Relaxed structures from a DFT study of interstitial O near the interface of SiO2 on Si3N4

They can include metastable forms and reference structures, such as a clean host or a free molecule. Learned potentials proposed many of the starting structures, and made any amorphous part.

A periodic cell (H11N81O76Si97), relaxed in HSE06:
265
Lattice="11.3 0 0 0 11.3 0 0.0291 0.0511 25.4063" pbc="T T T"
O 6.272 10.14 0.115
Si 6.829 8.617 0.22
O 8.976 5.88 0.343
N 1.752 6.461 0.335
Si 3.184 9.716 0.29
O 10.439 10.592 0.312
N 10.684 7.86 0.419
Si 9.596 2.245 0.71
O 4.969 5.899 0.761
N 4.155 8.355 0.794
N 1.638 9.258 0.85
O 11.039 2.957 0.945
Si 1.104 2.031 1.071
Si 6.094 4.769 1.055
N 3.746 11.139 1.06
N 8.257 3.082 1.292
Si 3.439 3.824 1.319
Si 5.477 10.905 1.257
Si 9.967 6.606 1.392
N 6.231 1.03 1.611
O 2.512 2.539 1.686
N 5.048 3.495 1.706
N 6.578 7.952 1.8
N 9.23 0.871 1.867
Si 10.576 11.12 1.871
N 11.166 5.515 2.004
Si 1.487 6.13 1.958
Si 7.732 1.589 2.082
N 0.608 0.897 2.232
N 2.678 4.962 2.32
N 7.069 5.257 2.4
Si 4.992 8.414 2.357
Si 1.264 9.183 2.545
Si 5.475 2.147 2.712
Si 7.998 3.882 2.801
N 10.945 9.76 2.819
N 5.175 10.054 2.772
Si 7.33 6.896 2.91
N 9.085 7.086 2.861
H 10.231 9.053 2.946
Si 3.724 11.015 2.851
N 1.445 7.539 3.072
N 7.028 2.538 3.409
Si 10.932 4.63 3.458
H 3.425 7.095 3.456
N 2.352 10.177 3.458
N 4.259 1.254 3.617
N 0.831 3.435 3.73
N 9.453 3.844 3.733
N 4.322 7.499 3.658
Si 0.654 1.712 3.838
Si 2.337 4.239 3.825
H 9.634 1.67 4.24
Si 9.58 6.729 4.501
N 6.704 7.3 4.515
N 10.492 1.314 4.624
N 11.095 6.026 4.643
N 2.354 5.652 4.723
Si 1.293 6.914 4.728
N 1.9 1.11 4.882
N 3.378 3.507 4.965
Si 1.858 10.68 5.042
Si 3.459 1.846 5.081
N 8.41 5.543 5.123
Si 5.133 7.182 5.131
H 7.371 2.487 5.17
Si 9.011 4.011 5.456
N 0.307 10.194 5.578
N 9.073 7.858 5.685
Si 10.457 0.247 5.897
N 8.011 2.725 5.937
Si 3.247 4.956 5.947
Si 7.676 6.833 5.85
N 4.795 5.648 6.032
H 5.589 10.745 6.035
N 1.842 7.665 6.221
N 3.035 10.169 6.192
H 10.82 4.995 6.381
N 8.981 10.801 6.364
N 4.981 8.289 6.506
N 4.12 1.511 6.658
N 10.17 4.267 6.654
Si 3.285 8.537 6.827
Si 9.087 9.089 6.799
Si 4.373 11.096 6.763
N 2.215 5.11 7.344
Si 0.344 10.128 7.296
N 11.298 0.518 7.399
Si 5.747 5.261 7.432
N 6.927 6.583 7.35
Si 7.422 2.474 7.513
N 7.529 9.248 7.622
N 6.025 3.518 7.653
Si 1.844 6.733 7.734
Si 6.228 8.16 7.809
N 10.426 9.036 7.85
Si 7.951 10.936 7.768
N 6.728 0.864 7.88
Si 4.628 2.51 8.064
Si 10.27 3.73 8.241
N 0.577 3.064 8.323
N 3.201 7.595 8.331
N 8.934 2.634 8.43
N 1.452 9.591 8.416
N 4.311 10.639 8.444
Si 1.927 4.035 8.636
Si 0.606 1.409 8.676
N 3.321 3.206 8.888
N 4.942 5.521 8.891
N 0.571 6.872 8.892
Si 0.178 8.519 9.071
Si 5.596 0.287 9.164
Si 2.702 10.5 9.158
N 8.795 11.196 9.229
N 2.023 0.761 9.412
Si 4.323 6.978 9.476
N 5.62 8.132 9.474
Si 9.3 1.497 9.647
N 10.226 4.78 9.609
H 5.282 4.912 9.62
N 4.949 1.727 9.658
H 9.311 4.991 9.981
N 10.921 1.275 10.075
N 1.706 4.825 10.173
Si 0.242 5.718 10.19
N 6.395 10.649 10.305
Si 3.54 2.409 10.42
O 2.715 9.711 10.555
N 2.153 1.424 10.732
H 9.055 7.436 10.74
N 11.262 8.835 10.738
Si 7.953 11.233 10.709
Si 5.921 9.1 10.864
N 8.303 1.651 11.012
N 3.88 6.48 11.073
Si 2.92 5.037 11.369
Si 0.527 0.965 11.471
Si 1.454 9.312 11.498
Si 10.171 7.783 11.634
N 3.738 3.54 11.735
N 11.207 6.385 11.777
O 7.196 8.786 11.86
N 4.662 9.051 12.056
N 8.701 10.844 12.234
N 0.942 10.749 12.276
Si 3.848 7.586 12.39
Si 9.009 1.255 12.514
N 2.134 8.05 12.491
N 10.703 1.682 12.665
O 2.196 5.433 12.783
Si 1.168 6.674 12.934
O 5.716 4.704 12.985
Si 7.484 9.956 13
N 6.116 11.055 13.066
N 9.707 8.305 13.211
Si 4.572 3.559 13.282
Si 4.668 10.189 13.363
H 10.216 9.145 13.47
O 3.288 11.04 13.515
O 5.367 2.213 13.642
O 8.004 1.695 13.725
O 7.556 6.767 13.796
N 4.715 6.975 13.824
Si 1.701 10.79 13.803
Si 6.123 5.955 13.926
Si 6.494 1.141 13.999
Si 0.103 1.957 14.176
O 1.196 3.137 14.218
Si 8.518 7.95 14.426
O 0.807 6.925 14.505
O 0.947 0.643 14.605
O 3.621 3.783 14.628
N 7.634 9.424 14.635
O 1.434 9.491 14.701
N 4.905 9.513 14.946
O 10.272 2.241 15.264
O 6.378 5.202 15.343
Si 4.542 7.887 15.281
Si 2.272 3.316 15.433
Si 1.511 8.067 15.443
O 6.421 0.501 15.502
Si 6.348 10.157 15.646
O 3.034 7.669 15.785
O 9.219 7.699 15.857
O 2.458 1.888 16.242
O 5.613 7.373 16.402
O 1.562 4.366 16.493
Si 6.395 5.984 16.747
O 10.526 5.76 16.841
Si 10.28 2.001 16.852
O 0.829 8.255 16.888
O 8.793 1.54 17.195
Si 9.36 6.811 17.202
O 0.13 0.957 17.263
O 6.239 9.935 17.26
Si 1.735 0.897 17.365
Si 0.246 4.661 17.437
O 7.867 6.186 17.381
O 2.009 10.574 17.479
O 10.638 3.35 17.627
O 5.542 5.08 17.731
Si 1.242 9.264 18.101
O 4.733 2.766 18.401
Si 8.009 1.767 18.575
O 7.325 3.233 18.635
O 9.73 7.564 18.599
Si 5.876 10.749 18.621
O 6.867 0.686 18.725
O 2.307 1.562 18.727
O 11.133 9.742 18.75
O 4.419 0.141 18.757
Si 5.847 3.886 18.752
O 0.626 5.128 18.919
Si 3.866 1.618 19.143
O 2.1 8.389 19.193
Si 10.012 8.87 19.531
O 9.085 1.463 19.728
O 8.582 9.57 19.778
O 6.057 9.817 19.938
O 5.754 4.619 20.179
O 3.829 6.541 20.199
Si 0.748 4.965 20.518
Si 2.507 7.457 20.476
O 3.926 2.081 20.688
O 1.837 3.79 20.734
Si 7.389 9.822 20.862
O 1.324 6.431 20.955
O 10.621 8.741 21.042
Si 4.831 5.595 21.074
Si 8.976 0.97 21.262
O 10.654 4.535 21.288
Si 3.13 3.217 21.516
O 7.675 11.303 21.508
O 10.244 0.051 21.636
O 2.884 8.446 21.712
O 8.95 2.394 22.034
O 3.995 4.517 21.954
O 5.77 6.53 21.968
O 7.277 8.688 22.01
Si 10.841 9.94 22.14
O 1.116 10.249 22.366
Si 10.033 3.538 22.451
O 2.65 2.446 22.828
Si 6.791 7.386 22.866
O 11.27 2.663 22.988
Si 2.179 9.186 22.952
O 8.06 6.458 23.267
O 10.121 9.437 23.492
Si 1.386 2.926 23.68
O 9.313 4.311 23.68
O 1.42 4.606 23.735
O 1.257 8.127 23.773
O 3.639 6.529 23.999
O 3.204 9.812 24.049
Si 8.303 5.335 24.42
N 6.078 7.773 24.374
Si 2.501 5.493 24.573
H 9.509 1.791 24.751
O 1.459 1.884 24.92
O 6.894 4.731 24.997
Si 4.673 7.151 25.12
Si 9.922 9.259 25.078
O 3.305 4.221 25.178
O 8.404 8.871 25.335
Si 1.037 7.978 25.362

A periodic cell (H11N81O76Si97, charge -1, net moment 1 μB), relaxed in HSE06:
265
Lattice="11.3 0 0 0 11.3 0 0.0291 0.0511 25.4063" pbc="T T T"
O 6.311 10.129 0.133
Si 6.871 8.608 0.248
N 1.796 6.46 0.349
Si 3.223 9.711 0.306
O 10.495 10.573 0.329
O 9.006 5.902 0.362
N 10.724 7.854 0.434
Si 9.64 2.244 0.698
O 5.002 5.906 0.788
N 4.199 8.353 0.814
O 11.089 2.943 0.938
N 1.681 9.252 0.871
Si 1.156 2.016 1.059
Si 6.136 4.785 1.083
N 3.786 11.131 1.072
N 8.308 3.09 1.29
Si 3.485 3.824 1.322
Si 5.516 10.898 1.275
Si 10.014 6.605 1.417
N 6.276 1.028 1.602
O 2.564 2.531 1.664
N 5.095 3.502 1.714
N 9.27 0.865 1.829
N 6.633 7.948 1.83
Si 10.626 11.119 1.888
N 11.207 5.496 2.004
Si 1.527 6.122 1.973
Si 7.779 1.59 2.071
N 0.679 0.874 2.208
N 2.717 4.95 2.331
N 7.119 5.27 2.426
Si 5.04 8.405 2.379
Si 1.312 9.178 2.572
Si 5.521 2.142 2.711
Si 8.043 3.882 2.807
N 5.211 10.047 2.788
N 9.157 7.099 2.897
N 10.991 9.759 2.851
Si 3.76 11.012 2.869
Si 7.402 6.909 2.96
H 10.278 9.046 2.955
N 1.481 7.529 3.08
N 7.076 2.534 3.398
Si 10.984 4.601 3.461
H 3.622 6.889 3.477
N 2.389 10.175 3.487
N 4.31 1.252 3.607
N 0.88 3.404 3.728
N 9.496 3.829 3.739
N 4.414 7.474 3.688
Si 0.714 1.674 3.83
Si 2.384 4.217 3.841
H 9.732 1.832 4.138
N 10.483 1.245 4.463
Si 9.661 6.699 4.537
N 11.166 5.976 4.638
N 6.832 7.365 4.576
N 2.416 5.636 4.729
Si 1.353 6.893 4.733
N 1.974 1.119 4.879
N 3.447 3.502 4.965
Si 3.536 1.842 5.094
N 8.436 5.54 5.095
Si 1.914 10.694 5.09
H 7.421 2.449 5.174
Si 5.251 7.189 5.164
Si 9.028 4.009 5.463
N 0.368 10.386 5.697
Si 10.328 0.275 5.809
N 8.058 2.697 5.937
Si 7.79 6.83 5.925
N 9.277 7.75 5.85
Si 3.318 4.95 5.955
N 4.865 5.653 6.015
H 5.612 10.704 6
N 1.878 7.65 6.218
N 3.095 10.102 6.196
N 8.96 10.647 6.275
H 10.824 5.006 6.404
N 5.087 8.271 6.54
N 4.205 1.487 6.636
N 10.152 4.301 6.672
Si 3.375 8.493 6.795
Si 4.426 11.072 6.775
Si 9.329 9.056 6.905
N 10.783 0.811 7.34
N 2.313 5.085 7.377
Si 5.785 5.227 7.429
N 6.996 6.52 7.389
Si 0.408 10.619 7.416
Si 7.433 2.451 7.515
N 6.025 3.501 7.6
Si 1.869 6.718 7.739
N 7.711 9.124 7.718
Si 7.986 10.862 7.725
N 6.791 0.813 7.828
Si 6.338 8.111 7.851
N 10.796 9.25 7.946
Si 4.641 2.487 8.107
N 1.663 0.179 8.251
N 0.556 3.123 8.289
Si 10.234 3.758 8.259
N 3.213 7.616 8.298
N 4.386 10.654 8.446
Si 0.529 1.459 8.497
N 8.888 2.691 8.477
Si 1.958 3.981 8.654
N 3.179 2.897 8.902
N 4.91 5.479 8.86
N 0.598 6.888 8.905
Si 5.654 0.327 9.169
N 8.835 11.142 9.182
Si 0.299 8.544 9.273
Si 2.812 10.737 9.283
Si 4.332 6.966 9.445
N 5.648 8.094 9.468
Si 9.335 1.448 9.574
N 10.224 4.819 9.606
H 5.251 4.885 9.608
N 5.121 1.823 9.652
N 1.791 9.417 9.799
N 10.979 1.254 9.989
H 9.364 4.867 10.13
N 1.742 4.816 10.154
Si 0.269 5.701 10.191
N 6.436 10.619 10.277
O 3.267 0.367 10.527
Si 3.466 2.12 10.502
Si 8 11.17 10.666
Si 5.872 9.113 10.838
N 10.948 8.699 10.851
N 8.338 1.576 10.952
N 3.877 6.496 11.031
H 8.83 7.084 10.998
Si 2.978 4.995 11.331
N 1.92 1.926 11.38
Si 1.204 9.279 11.408
Si 0.46 1.07 11.482
N 3.856 3.545 11.638
Si 10.007 7.569 11.732
N 11.185 6.268 11.808
O 7.052 8.745 11.929
N 4.489 9.143 11.915
N 0.932 10.775 12.171
N 8.653 10.791 12.237
Si 3.761 7.63 12.311
N 2.046 8.066 12.397
Si 8.941 1.215 12.491
N 10.589 1.68 12.655
O 2.252 5.446 12.743
Si 1.17 6.644 12.894
O 5.688 4.727 13.003
Si 7.406 9.953 12.999
N 6.052 11.066 13.038
Si 4.534 3.567 13.227
N 9.624 8.193 13.288
Si 4.584 10.231 13.295
H 10.19 9.011 13.487
O 3.232 11.085 13.522
O 7.93 1.691 13.678
O 5.311 2.229 13.652
Si 1.645 10.811 13.716
N 4.657 7.044 13.766
Si 6.029 5.98 13.944
O 7.473 6.771 13.909
Si 6.427 1.15 13.972
Si 0.028 1.963 14.141
O 1.06 3.192 14.247
O 0.893 0.654 14.543
O 0.817 6.913 14.472
Si 8.434 7.968 14.497
O 3.544 3.781 14.57
O 1.364 9.503 14.623
N 7.57 9.455 14.648
N 4.848 9.55 14.889
O 10.188 2.18 15.244
Si 4.489 7.934 15.233
Si 2.205 3.341 15.391
O 6.215 5.213 15.373
Si 1.471 8.095 15.389
O 6.362 0.529 15.485
Si 6.276 10.19 15.622
O 2.992 7.721 15.769
O 9.141 7.781 15.941
O 2.391 1.913 16.213
O 5.553 7.424 16.377
O 1.533 4.402 16.485
Si 10.236 1.995 16.829
O 10.467 5.788 16.844
Si 6.31 6.028 16.751
O 0.791 8.283 16.844
O 8.756 1.54 17.215
Si 9.297 6.828 17.23
O 6.168 9.971 17.244
Si 1.696 0.918 17.338
O 0.089 0.964 17.267
Si 0.202 4.681 17.405
O 7.799 6.197 17.373
O 1.977 10.594 17.463
O 10.597 3.364 17.57
O 5.484 5.154 17.79
Si 1.218 9.271 18.066
O 4.71 2.795 18.378
Si 7.975 1.791 18.587
O 7.291 3.259 18.627
O 9.682 7.548 18.647
Si 5.844 10.77 18.617
O 6.836 0.707 18.746
O 2.282 1.584 18.699
O 11.112 9.728 18.74
O 4.39 0.163 18.765
Si 5.815 3.919 18.753
O 0.571 5.124 18.903
Si 3.839 1.648 19.117
O 2.087 8.398 19.162
Si 9.995 8.871 19.541
O 9.047 1.498 19.75
O 8.575 9.595 19.789
O 6.044 9.834 19.934
O 5.734 4.614 20.203
O 3.83 6.571 20.205
Si 0.725 4.98 20.496
Si 2.495 7.478 20.455
O 3.91 2.118 20.661
O 1.822 3.813 20.717
O 1.312 6.446 20.922
Si 7.374 9.839 20.862
O 10.617 8.759 21.05
Si 4.825 5.616 21.083
Si 8.962 0.985 21.277
O 10.646 4.548 21.292
Si 3.117 3.246 21.497
O 7.662 11.315 21.523
O 10.234 0.062 21.645
O 2.861 8.465 21.7
O 3.966 4.55 21.957
O 5.778 6.536 21.981
O 7.269 8.697 22.008
O 8.954 2.404 22.063
Si 10.839 9.954 22.151
O 1.114 10.262 22.39
Si 10.041 3.551 22.463
O 2.653 2.457 22.804
Si 6.806 7.393 22.875
O 11.285 2.682 22.991
Si 2.184 9.193 22.963
O 8.082 6.469 23.272
O 10.131 9.44 23.504
Si 1.405 2.935 23.679
O 9.337 4.331 23.697
O 1.45 4.612 23.751
O 1.277 8.128 23.79
O 3.675 6.536 24.012
O 3.224 9.803 24.058
Si 8.332 5.358 24.439
N 6.113 7.772 24.394
Si 2.54 5.495 24.586
H 9.547 1.813 24.731
O 1.498 1.878 24.902
O 6.926 4.753 25.018
Si 4.708 7.152 25.139
Si 9.961 9.252 25.096
O 3.355 4.226 25.179
Si 1.078 7.977 25.383
O 8.443 8.865 25.354

A periodic cell (H11N81O76Si97, charge -2), relaxed in HSE06:
265
Lattice="11.3 0 0 0 11.3 0 0.0291 0.0511 25.4063" pbc="T T T"
O 6.315 10.155 0.112
O 9.005 5.911 0.321
Si 6.864 8.633 0.251
Si 3.215 9.739 0.318
O 10.487 10.591 0.331
N 1.832 6.508 0.368
N 10.723 7.867 0.397
Si 9.648 2.246 0.691
O 4.992 5.933 0.784
N 4.202 8.392 0.829
O 11.089 2.956 0.938
N 1.672 9.28 0.87
Si 1.159 2.029 1.074
Si 6.12 4.809 1.068
N 3.787 11.168 1.051
N 8.304 3.098 1.239
Si 5.511 10.936 1.246
Si 3.467 3.857 1.353
Si 10.022 6.613 1.373
N 6.269 1.07 1.554
O 2.572 2.543 1.649
N 5.088 3.536 1.704
N 9.269 0.88 1.823
N 6.627 7.973 1.829
N 11.226 5.5 1.907
Si 10.632 11.137 1.899
Si 7.775 1.608 2.038
Si 1.54 6.167 1.999
N 0.686 0.886 2.21
N 2.71 4.975 2.367
N 7.131 5.286 2.381
Si 5.053 8.456 2.41
Si 1.316 9.198 2.591
Si 5.523 2.175 2.684
Si 8.051 3.897 2.761
N 9.162 7.131 2.831
N 10.987 9.775 2.85
N 5.235 10.11 2.764
Si 7.411 6.918 2.94
H 10.276 9.06 2.95
Si 3.768 11.057 2.865
N 1.46 7.549 3.102
Si 10.999 4.58 3.347
N 7.082 2.555 3.363
N 2.404 10.216 3.445
N 4.321 1.31 3.594
N 9.518 3.817 3.648
H 3.452 7.313 3.639
N 0.907 3.413 3.704
N 4.425 7.564 3.738
Si 0.768 1.68 3.85
Si 2.379 4.283 3.909
H 9.775 1.855 4.139
N 10.525 1.265 4.46
N 11.135 5.903 4.499
Si 9.685 6.715 4.457
N 6.843 7.364 4.545
N 2.424 5.719 4.775
Si 1.24 6.892 4.813
N 2.02 1.119 4.898
N 8.456 5.571 4.99
Si 3.56 1.863 5.112
H 7.503 2.554 5.077
N 3.402 3.541 5.053
Si 2.029 10.646 5.122
Si 5.273 7.243 5.201
H 5.798 10.925 5.339
Si 9.127 4.093 5.371
N 0.431 10.408 5.683
Si 10.403 0.257 5.779
N 8.113 2.853 5.845
N 9.317 7.748 5.794
Si 7.83 6.832 5.88
Si 3.336 5.045 6
N 4.921 5.679 6.031
N 3.164 10.037 6.111
N 9.041 10.618 6.221
N 1.287 7.65 6.257
H 10.907 5.08 6.368
Si 5.475 0.217 6.638
N 4.436 1.589 6.583
N 10.23 4.368 6.611
N 5.357 8.279 6.592
Si 9.415 9.045 6.863
Si 4.01 9.165 7.197
N 10.824 0.8 7.324
N 6.942 0.877 7.383
Si 7.535 2.52 7.389
N 2.375 5.295 7.434
Si 5.854 5.261 7.44
N 7.136 6.485 7.401
Si 0.491 10.594 7.391
Si 8.066 10.882 7.65
N 6.127 3.526 7.722
Si 1.864 6.996 7.66
N 7.878 9.127 7.772
Si 6.523 8.104 7.895
N 5.056 10.431 7.899
N 10.779 9.301 7.981
Si 4.725 2.489 8.078
N 0.642 3.154 8.245
Si 10.31 3.804 8.188
N 1.704 0.202 8.281
N 3.279 7.882 8.275
N 8.952 2.741 8.417
Si 0.54 1.486 8.454
Si 2.008 4.115 8.589
N 3.317 3.116 8.846
N 4.935 5.561 8.833
N 0.697 6.989 9.037
N 8.727 11.289 9.165
Si 4.327 7.051 9.393
Si 0.124 8.564 9.353
Si 5.114 11.156 9.422
N 10.273 4.857 9.543
N 5.753 8.054 9.522
N 4.891 1.528 9.559
Si 9.317 1.542 9.575
H 5.307 5.032 9.611
Si 2.3 10.96 9.767
H 9.353 5.058 9.902
N 10.976 1.312 9.982
N 1.425 9.544 9.975
O 3.796 10.511 10.104
N 1.716 4.773 10.17
Si 0.297 5.736 10.186
Si 3.476 2.259 10.361
N 6.38 10.571 10.391
Si 7.898 11.264 10.641
N 2.165 1.152 10.798
N 10.717 8.569 10.95
Si 5.949 9.006 10.93
N 8.326 1.665 10.973
N 3.851 6.489 11.004
H 8.707 6.784 11.229
Si 2.951 5.004 11.305
Si 0.493 0.934 11.417
Si 0.964 9.159 11.545
N 3.708 3.454 11.661
Si 9.903 7.374 11.847
N 11.172 6.16 11.868
O 7.158 8.691 11.997
N 4.59 8.995 12.052
N 8.636 10.832 12.195
Si 3.719 7.564 12.339
N 0.791 10.673 12.303
N 1.98 8.001 12.428
Si 8.971 1.228 12.475
N 10.671 1.645 12.631
O 2.282 5.404 12.761
Si 1.152 6.558 12.937
O 5.589 4.692 12.99
Si 7.454 9.954 13.014
N 6.055 11.018 13.095
Si 4.481 3.498 13.232
Si 4.607 10.142 13.344
N 9.593 8.036 13.404
O 3.209 10.962 13.495
O 5.315 2.188 13.622
H 10.216 8.809 13.609
O 7.952 1.667 13.691
N 4.566 6.959 13.839
Si 1.625 10.711 13.775
Si 6.443 1.122 13.983
Si 5.942 5.915 13.985
O 7.37 6.741 13.991
Si 0.055 1.888 14.147
O 1.09 3.118 14.236
O 0.849 6.815 14.533
O 0.939 0.605 14.596
O 3.535 3.704 14.596
Si 8.359 7.921 14.569
O 1.355 9.419 14.696
N 7.588 9.459 14.674
N 4.85 9.503 14.952
O 10.205 2.117 15.236
Si 4.479 7.886 15.288
Si 2.192 3.29 15.42
O 6.161 5.108 15.39
O 6.356 0.525 15.509
Si 1.475 8.007 15.456
Si 6.282 10.18 15.642
O 2.997 7.69 15.878
O 9.029 7.754 16.036
O 2.373 1.883 16.268
O 5.574 7.357 16.396
O 1.504 4.371 16.476
Si 10.218 1.961 16.828
Si 6.288 5.938 16.763
O 10.441 5.766 16.857
O 0.764 8.207 16.892
O 8.727 1.529 17.197
O 0.06 0.933 17.3
Si 9.247 6.765 17.282
O 6.176 9.952 17.265
Si 1.667 0.875 17.379
Si 0.18 4.656 17.408
O 7.776 6.066 17.402
O 1.939 10.55 17.481
O 10.574 3.339 17.553
O 5.425 5.103 17.803
Si 1.192 9.222 18.092
O 4.677 2.759 18.411
Si 7.955 1.774 18.579
O 7.262 3.237 18.624
Si 5.833 10.751 18.633
O 2.254 1.53 18.745
O 9.635 7.478 18.702
O 11.075 9.67 18.744
O 4.371 0.132 18.779
O 6.815 0.695 18.753
Si 5.784 3.885 18.777
O 0.569 5.091 18.899
Si 3.813 1.608 19.154
O 2.081 8.38 19.185
Si 9.965 8.823 19.566
O 9.044 1.484 19.725
O 8.554 9.566 19.789
O 6.031 9.826 19.954
O 5.734 4.598 20.217
O 3.824 6.548 20.207
Si 0.726 4.961 20.497
Si 2.496 7.46 20.476
O 3.896 2.086 20.694
O 1.832 3.801 20.711
O 1.305 6.429 20.919
Si 7.367 9.83 20.875
Si 4.824 5.608 21.096
O 10.598 8.73 21.066
Si 8.976 0.972 21.258
O 10.64 4.535 21.274
Si 3.113 3.236 21.519
O 7.672 11.311 21.512
O 10.251 0.047 21.596
O 2.87 8.447 21.71
O 8.97 2.389 22.039
O 3.97 4.537 21.964
O 5.77 6.545 21.974
O 7.26 8.7 22.019
Si 10.845 9.946 22.147
O 1.124 10.248 22.356
Si 10.038 3.547 22.459
O 2.645 2.469 22.829
Si 6.791 7.397 22.891
O 11.294 2.703 22.988
Si 2.19 9.191 22.971
O 8.068 6.468 23.25
O 10.126 9.478 23.501
Si 1.401 2.962 23.708
O 9.307 4.327 23.665
O 1.45 4.64 23.758
O 1.272 8.137 23.786
O 3.676 6.557 24.009
O 3.221 9.814 24.058
Si 8.313 5.359 24.424
N 6.101 7.789 24.397
Si 2.538 5.526 24.607
H 9.582 1.806 24.723
O 1.482 1.889 24.909
O 6.899 4.769 24.99
Si 9.956 9.273 25.098
O 3.337 4.253 25.201
Si 4.691 7.186 25.155
O 8.435 8.876 25.331
Si 1.083 8.003 25.391
